Relaxed structures from a DFT study of AlMeCl2 adsorbed on bare NiAl(110)

They can include metastable forms and reference structures, such as a clean host or a free molecule. Learned potentials proposed many of the starting structures, and made any amorphous part.

A slab (Al33CCl2H3Ni32), relaxed in r2SCAN+rVV10 with the first 32 atoms held:
71
Lattice="11.4299 0 0 -5.7149 8.0822 0 0 0 27" pbc="T T F"
Al 1.429 0 5
Al 4.286 0 5
Al 7.144 0 5
Al 10.001 0 5
Ni 0 2.021 5
Ni 2.857 2.021 5
Ni 5.715 2.021 5
Ni 8.572 2.021 5
Al -1.429 4.041 5
Al 1.429 4.041 5
Al 4.286 4.041 5
Al 7.144 4.041 5
Ni -2.857 6.062 5
Ni 0 6.062 5
Ni 2.857 6.062 5
Ni 5.715 6.062 5
Ni 0 0 7.021
Ni 2.857 0 7.021
Ni 5.715 0 7.021
Ni 8.572 0 7.021
Al -1.429 2.021 7.021
Al 1.429 2.021 7.021
Al 4.286 2.021 7.021
Al 7.144 2.021 7.021
Ni -2.857 4.041 7.021
Ni 0 4.041 7.021
Ni 2.857 4.041 7.021
Ni 5.715 4.041 7.021
Al -4.286 6.062 7.021
Al -1.429 6.062 7.021
Al 1.429 6.062 7.021
Al 4.286 6.062 7.021
Al 9.998 0.001 9.041
Ni -0.006 2.023 8.991
Ni 5.729 2.033 9.005
Ni 8.57 2.021 9.012
Al -1.435 4.037 9.025
Al 7.145 4.043 9.044
Ni -2.85 6.058 9.011
Ni 0.002 6.052 9.007
Al -4.285 8.068 9.011
Al -1.42 8.072 9.03
Al 1.426 8.075 9.014
Ni 2.855 2.017 9.053
Al 1.447 4.039 9.073
Al 4.261 4.032 9.054
Ni 5.69 6.042 9.057
Ni 2.877 6.052 9.077
Ni -2.841 4.025 10.943
Ni -0.043 4.023 10.923
Ni -5.681 8.077 10.909
Ni -2.871 8.07 10.925
Ni 0.023 8.057 10.929
Ni 2.821 8.078 10.921
Ni 5.669 4.011 10.98
Al 4.336 1.942 11.07
Al 1.392 1.985 11.101
Al 7.142 2.015 11.143
Al 9.996 1.995 11.142
Ni 2.882 4.006 11.082
Al 7.163 6.033 11.114
Al -1.427 6.059 11.147
Al 1.396 6.056 11.115
Al 4.307 6.115 11.258
Al 4.87 4.041 13.25
Cl 2.691 3.431 13.495
Cl 4.498 6.258 13.665
H 5.953 2.18 14.609
C 5.915 3.269 14.695
H 6.942 3.642 14.674
H 5.479 3.516 15.668

A slab (Al33CCl2H3Ni32), relaxed in rev-vdW-DF2 with the first 32 atoms held:
71
Lattice="11.5225 0 0 -5.7612 8.1476 0 0 0 27.2187" pbc="T T F"
Al 1.441 0 5.04
Al 4.321 0 5.04
Al 7.202 0 5.04
Al 10.082 0 5.04
Ni 0 2.037 5.04
Ni 2.88 2.037 5.04
Ni 5.761 2.037 5.04
Ni 8.641 2.037 5.04
Al -1.441 4.074 5.04
Al 1.441 4.074 5.04
Al 4.321 4.074 5.04
Al 7.202 4.074 5.04
Ni -2.88 6.111 5.04
Ni 0 6.111 5.04
Ni 2.88 6.111 5.04
Ni 5.761 6.111 5.04
Ni 0 0 7.078
Ni 2.88 0 7.078
Ni 5.761 0 7.078
Ni 8.641 0 7.078
Al -1.441 2.037 7.078
Al 1.441 2.037 7.078
Al 4.321 2.037 7.078
Al 7.202 2.037 7.078
Ni -2.88 4.074 7.078
Ni 0 4.074 7.078
Ni 2.88 4.074 7.078
Ni 5.761 4.074 7.078
Al -4.321 6.111 7.078
Al -1.441 6.111 7.078
Al 1.441 6.111 7.078
Al 4.321 6.111 7.078
Al 1.433 0 9.11
Al 4.306 0.001 9.093
Al 7.207 0 9.115
Ni 0 2.042 9.075
Ni 2.878 2.034 9.082
Ni 5.774 2.021 9.116
Ni 8.631 2.037 9.115
Al -1.439 4.076 9.1
Al 1.441 4.075 9.113
Al 4.322 4.072 9.098
Al 7.2 4.072 9.114
Ni -2.886 6.112 9.078
Ni 0.014 6.126 9.115
Ni 2.87 6.111 9.121
Ni 5.762 6.106 9.076
Al 4.334 8.146 9.098
Ni 0.002 0 11.036
Ni 5.744 -0.001 11.039
Ni 8.676 0.001 10.996
Ni -2.875 4.067 11.019
Ni -0.002 4.08 11.017
Ni 2.888 4.079 11.019
Ni 5.757 4.066 11.016
Ni -2.906 8.146 11.023
Al -1.418 2.04 11.23
Al 1.44 2.047 11.244
Al 4.313 2.042 11.209
Al -1.452 6.107 11.207
Al 4.346 6.105 11.233
Al 7.198 6.1 11.245
Al 7.197 2.038 11.413
Al 1.439 6.108 11.412
Al 5.906 0.001 13.408
Cl 7.267 1.813 13.845
Cl 1.502 6.332 13.839
H -1.913 7.26 14.65
H 3.854 0.891 14.656
C -1.268 8.146 14.757
H -0.842 8.141 15.773

A slab (Al33CCl2H3Ni32), relaxed in vdW-DF2 with the first 32 atoms held:
71
Lattice="11.7522 0 0 -5.8761 8.3101 0 0 0 27.7614" pbc="T T F"
Al 1.469 0 5.141
Al 4.407 0 5.141
Al 7.346 0 5.141
Al 10.283 0 5.141
Ni 0 2.078 5.141
Ni 2.938 2.078 5.141
Ni 5.876 2.078 5.141
Ni 8.814 2.078 5.141
Al -1.469 4.155 5.141
Al 1.469 4.155 5.141
Al 4.407 4.155 5.141
Al 7.346 4.155 5.141
Ni -2.938 6.233 5.141
Ni 0 6.233 5.141
Ni 2.938 6.233 5.141
Ni 5.876 6.233 5.141
Ni 0 0 7.219
Ni 2.938 0 7.219
Ni 5.876 0 7.219
Ni 8.814 0 7.219
Al -1.469 2.078 7.219
Al 1.469 2.078 7.219
Al 4.407 2.078 7.219
Al 7.346 2.078 7.219
Ni -2.938 4.155 7.219
Ni 0 4.155 7.219
Ni 2.938 4.155 7.219
Ni 5.876 4.155 7.219
Al -4.407 6.233 7.219
Al -1.469 6.233 7.219
Al 1.469 6.233 7.219
Al 4.407 6.233 7.219
Ni 0 2.083 9.245
Ni -2.941 6.234 9.248
Ni 5.876 6.227 9.247
Al 1.461 0 9.299
Al 4.401 0.001 9.299
Al 7.339 0 9.318
Ni 2.937 2.074 9.252
Ni 5.888 2.059 9.284
Ni 8.805 2.075 9.274
Al -1.469 4.155 9.294
Al 1.471 4.156 9.3
Al 4.408 4.154 9.291
Al 7.345 4.153 9.301
Ni 0.011 6.249 9.283
Ni 2.928 6.236 9.28
Al 4.422 8.309 9.287
Ni 8.847 0.001 11.223
Ni 0.003 0.001 11.274
Ni 5.882 4.146 11.251
Ni 8.81 4.145 11.256
Ni 0.008 4.163 11.252
Ni 2.935 4.164 11.257
Ni -2.973 8.307 11.257
Ni -0.011 8.308 11.334
Al 4.396 2.087 11.424
Al -1.482 6.224 11.424
Al -1.448 2.082 11.459
Al 1.467 2.087 11.482
Al 4.43 6.226 11.461
Al 7.34 6.222 11.484
Al 7.347 2.084 11.671
Al 1.475 6.223 11.673
Al 0.152 8.305 13.769
Cl 7.372 1.833 14.208
Cl 1.509 6.472 14.202
H 3.899 0.853 14.929
H -1.937 7.395 14.963
C -1.325 8.296 15.069
H 4.94 0.015 16.091
